Relaxed structures from a DFT study of interstitial F in amorphous InGaZnO4

They can include metastable forms and reference structures, such as a clean host or a free molecule. Learned potentials proposed many of the starting structures, and made any amorphous part.

A periodic cell (FGa24In24O96Zn24, charge -1), relaxed in r2SCAN:
169
Lattice="12.9229 0 0 0 12.9229 0 0 0 12.9229" pbc="T T T"
O 1.931 6.951 0.038
Ga 7.117 4.933 0.156
O 8.734 8.248 0.186
Ga 12.793 10.673 0.182
O 12.166 5.558 0.306
In 3.735 0.513 0.59
O 1.553 4.121 0.643
O 11.418 9.596 0.727
O 8.832 5.473 0.819
O 6.481 10.561 0.845
O 10.962 0.232 0.905
In 6.749 8.518 0.922
Ga 3.376 4.15 1.11
O 8.147 0.196 1.168
O 4.768 8.09 1.294
O 3.448 11.029 1.282
O 6.946 3.567 1.522
Ga 0.062 0.58 1.563
O 12.204 2.408 1.564
O 0.372 11.632 1.607
Zn 6.614 1.249 1.711
Ga 9.108 7.077 1.658
O 2.044 0.791 1.916
Ga 1.852 6.948 1.919
In 9.318 3.732 1.966
In 12.863 4.427 2.013
Ga 5.189 11.101 2.006
Ga 9.64 0.053 2.193
O 3.27 5.808 2.177
O 5.033 12.88 2.376
O 7.427 7.336 2.55
Zn 2.109 11.737 2.492
Zn 10.956 9.6 2.619
O 3.727 3.262 2.717
O 10.438 7.646 2.707
O 2.384 8.491 2.822
O 0.479 6.315 2.979
Ga 4.212 8.425 2.995
O 11.009 4.433 3.065
O 10.087 11.45 3.106
O 9.596 1.686 3.193
Ga 6.695 3.622 3.398
O 5.104 9.981 3.431
O 12.602 0.637 3.457
In 2.213 2.096 3.611
O 6.572 1.788 3.656
O 8.352 4.408 3.736
O 0.632 3.38 3.833
Zn 3.818 4.988 3.827
In 11.542 2.403 3.858
Zn 11.317 6.31 3.857
Ga 6.615 6.585 4.045
O 5.722 4.967 4.077
Zn 1.305 9.413 4.143
O 12.238 9.877 4.077
Zn 5.134 0.511 4.253
O 1.719 11.303 4.274
O 4.969 7.46 4.358
In 12.478 11.914 4.625
Zn 8.29 1.528 4.713
O 3.361 0.962 4.826
O 8.082 9.689 4.824
Zn 9.236 11.236 4.805
Zn 1.132 6.359 4.918
Zn 6.133 10.096 5.093
O 2.926 5.662 5.448
O 12.375 5.559 5.521
O 7.75 6.673 5.505
O 10.549 7.551 5.471
O 0.984 8.161 5.587
Ga 8.827 8.204 5.614
O 5.217 11.901 5.551
Zn 8.559 4.742 5.679
Zn 11.998 8.804 5.71
O 8.241 12.735 5.7
O 11.477 2.554 5.918
O 7.85 2.942 5.942
Zn 0.117 3.786 5.903
O 10.857 11.718 6.047
In 2.734 12.27 5.952
Zn 4.155 7.299 6.083
O 1.871 3.033 6.416
O 0.627 12.791 6.382
O 5.644 9.099 6.696
Zn 6.56 12.403 6.746
Zn 11.104 6.122 6.845
Ga 2.911 4.473 6.893
O 2.503 10.559 6.998
O 4.578 3.817 7.316
O 9.71 4.827 7.344
Zn 1.422 8.992 7.329
F 5.411 6.346 7.365
O 8.742 8.645 7.423
O 12.355 9.59 7.488
In 9.431 12.455 7.501
Ga 7.687 2.347 7.63
O 3.265 8.018 7.615
Zn 4.159 9.889 7.627
O 2.959 0.607 7.815
O 6.281 1.139 7.826
In 0.988 1.591 7.769
In 12.379 11.657 7.784
In 10.867 2.768 7.957
In 6.827 7.969 7.952
O 9.243 1.48 8.123
O 12.806 3.454 8.157
In 4.415 2.033 8.289
O 2.157 5.392 8.331
O 11.293 7.133 8.438
O 7.532 11.812 8.452
O 12.045 0.744 8.556
Zn 5.903 4.761 8.589
In 10.443 9.068 8.609
O 7.508 3.689 8.833
O 10.349 11.176 8.858
Ga 2.736 7.008 9.023
Ga 8.899 5.027 9.085
O 7.389 6.253 9.054
O 4.252 10.891 9.274
Zn 0.722 4.504 9.438
O 1.259 8.131 9.377
O 0.881 11.576 9.509
Ga 6.459 12.889 9.623
In 2.915 12.504 9.749
O 10.102 3.659 9.827
Ga 12.508 7.381 9.751
O 6.324 8.636 9.908
O 4.78 0.791 9.991
O 1.562 1.398 10.023
O 4.789 3.598 9.976
Zn 8.32 10.791 10.032
O 9.038 8.975 10.296
O 3.841 6.544 10.425
Zn 0.621 9.878 10.386
In 12.677 0.268 10.535
O 11.796 8.898 10.542
Ga 5.303 10.032 10.498
O 12.748 5.837 10.649
O 7.405 1.115 10.711
O 9.425 5.975 10.716
Ga 3.766 4.742 10.927
In 7.806 7.319 10.905
O 6.518 11.401 10.886
In 8.869 2.473 11.028
O 1.959 4.439 10.998
O 10.607 1.057 11.273
In 5.635 2.259 11.478
O 12.425 3.269 11.568
In 10.934 4.851 11.639
O 7.188 3.715 11.718
O 11.89 11.496 11.671
O 4.173 9.29 11.775
O 3.063 12.227 11.844
In 1.53 2.522 11.898
O 9.052 11.234 11.929
In 10.217 9.358 12.004
O 1.286 9.882 12.231
Ga 10.363 12.425 12.23
Ga 0.877 5.532 12.295
O 6.501 6.687 12.476
In 4.088 7.197 12.476
Ga 2.982 10.505 12.494
O 0.286 0.928 12.55
O 3.546 2.462 12.647
Ga 11.516 2.104 12.736
O 4.364 5.024 12.673
Zn 7.207 12.081 12.677
O 5.747 0.767 12.921
O 9.921 3.158 12.866

A periodic cell (FGa24In24O96Zn24, charge -1), relaxed in HSE06:
169
Lattice="12.9229 0 0 0 12.9229 0 0 0 12.9229" pbc="T T T"
Ga 7.171 4.934 0.149
O 1.904 6.95 0.054
O 8.74 8.259 0.203
Ga 12.799 10.667 0.168
O 12.156 5.541 0.313
In 3.738 0.533 0.577
O 1.541 4.129 0.65
O 11.419 9.604 0.711
O 8.867 5.478 0.835
O 6.467 10.526 0.836
O 10.966 0.216 0.907
In 6.746 8.488 0.912
Ga 3.361 4.166 1.111
O 8.148 0.182 1.155
O 4.77 8.06 1.284
O 3.44 11.005 1.285
O 6.981 3.577 1.508
Ga 0.047 0.571 1.556
O 12.204 2.398 1.559
O 0.385 11.636 1.578
Zn 6.622 1.237 1.697
Ga 9.119 7.09 1.663
O 2.046 0.792 1.906
Ga 1.836 6.941 1.931
In 9.338 3.736 1.968
In 12.861 4.409 2.017
Ga 5.178 11.08 1.992
Ga 9.639 0.044 2.184
O 3.252 5.81 2.189
O 5.029 12.861 2.348
O 7.433 7.337 2.544
Zn 2.106 11.748 2.483
Zn 10.948 9.616 2.61
O 3.717 3.274 2.71
O 10.448 7.65 2.711
O 2.383 8.477 2.831
O 0.474 6.293 2.988
Ga 4.21 8.409 2.983
O 11.023 4.412 3.069
O 10.025 11.423 3.08
O 9.601 1.672 3.182
O 12.555 0.607 3.442
Ga 6.711 3.618 3.373
O 5.109 9.959 3.414
O 6.566 1.788 3.636
In 2.231 2.091 3.582
O 8.371 4.368 3.733
O 0.633 3.337 3.823
Zn 3.832 4.998 3.831
Zn 11.339 6.309 3.85
In 11.539 2.383 3.853
O 5.74 4.966 4.04
Ga 6.617 6.588 4.033
Zn 1.298 9.427 4.132
O 12.233 9.908 4.078
Zn 5.126 0.493 4.229
O 1.714 11.319 4.271
O 4.967 7.449 4.35
Zn 8.286 1.539 4.701
In 12.495 11.924 4.652
O 3.35 0.951 4.81
Zn 9.229 11.239 4.802
Zn 1.134 6.37 4.938
O 8.084 9.683 4.861
Zn 6.125 10.085 5.093
O 12.385 5.556 5.534
O 2.926 5.652 5.461
O 7.764 6.659 5.476
O 10.552 7.563 5.481
O 5.248 11.901 5.536
O 0.971 8.179 5.579
Ga 8.824 8.193 5.628
Zn 8.547 4.734 5.679
Zn 11.991 8.829 5.708
O 8.259 12.746 5.7
O 11.466 2.558 5.907
O 7.843 2.939 5.944
Zn 0.112 3.768 5.879
In 2.717 12.285 5.954
Zn 4.174 7.298 6.096
O 10.866 11.73 6.054
O 0.627 12.791 6.397
O 1.85 3.033 6.451
O 5.641 9.08 6.708
Zn 6.575 12.43 6.735
Zn 11.103 6.135 6.848
Ga 2.889 4.473 6.91
O 2.527 10.562 6.967
Zn 1.425 9.008 7.315
O 4.544 3.814 7.351
O 9.719 4.824 7.355
F 5.423 6.346 7.379
O 8.739 8.614 7.439
O 12.35 9.612 7.495
In 9.438 12.469 7.492
Ga 7.689 2.349 7.63
O 3.253 8.015 7.621
Zn 4.157 9.883 7.645
O 2.954 0.615 7.826
O 6.278 1.155 7.819
In 0.979 1.589 7.793
In 12.377 11.661 7.796
In 10.849 2.804 7.936
In 6.826 7.982 7.979
O 9.258 1.492 8.09
O 12.786 3.422 8.188
In 4.417 2.025 8.291
O 2.132 5.4 8.338
O 11.301 7.154 8.439
O 7.536 11.838 8.45
O 12.058 0.712 8.575
Zn 5.891 4.759 8.6
In 10.435 9.065 8.614
O 7.501 3.706 8.807
O 10.308 11.162 8.844
Ga 2.714 7.011 9.026
Ga 8.891 5.022 9.093
O 7.398 6.265 9.064
O 4.249 10.888 9.293
Zn 0.701 4.507 9.446
O 1.244 8.134 9.377
O 0.902 11.578 9.508
Ga 6.469 12.893 9.628
O 10.084 3.65 9.831
Ga 12.499 7.392 9.764
In 2.925 12.509 9.756
O 6.324 8.637 9.921
O 4.79 0.793 9.982
O 1.567 1.396 10.035
O 4.785 3.605 10.004
Zn 8.36 10.812 10.02
O 9.038 8.969 10.305
O 3.807 6.549 10.435
Zn 0.623 9.877 10.381
In 12.701 0.266 10.539
O 11.785 8.906 10.549
Ga 5.313 10.038 10.51
O 7.41 1.146 10.683
O 12.736 5.849 10.658
O 9.427 5.965 10.722
Ga 3.75 4.747 10.941
In 7.814 7.314 10.899
O 6.536 11.404 10.883
O 1.947 4.441 11.006
In 8.886 2.467 11.05
O 10.613 1.064 11.288
In 5.657 2.268 11.464
O 12.427 3.286 11.573
In 10.93 4.851 11.645
O 7.211 3.711 11.718
O 11.915 11.512 11.662
O 4.174 9.297 11.78
O 3.079 12.235 11.85
In 1.527 2.53 11.9
O 9.081 11.235 11.922
In 10.208 9.352 12.01
O 1.295 9.889 12.221
Ga 10.389 12.425 12.228
Ga 0.859 5.525 12.303
O 0.283 0.944 12.544
O 6.545 6.671 12.474
In 4.037 7.21 12.476
Ga 2.985 10.515 12.493
Ga 11.526 2.113 12.73
O 3.525 2.475 12.652
O 4.328 5.056 12.678
Zn 7.226 12.039 12.689
O 5.738 0.798 12.91
O 9.93 3.162 12.872
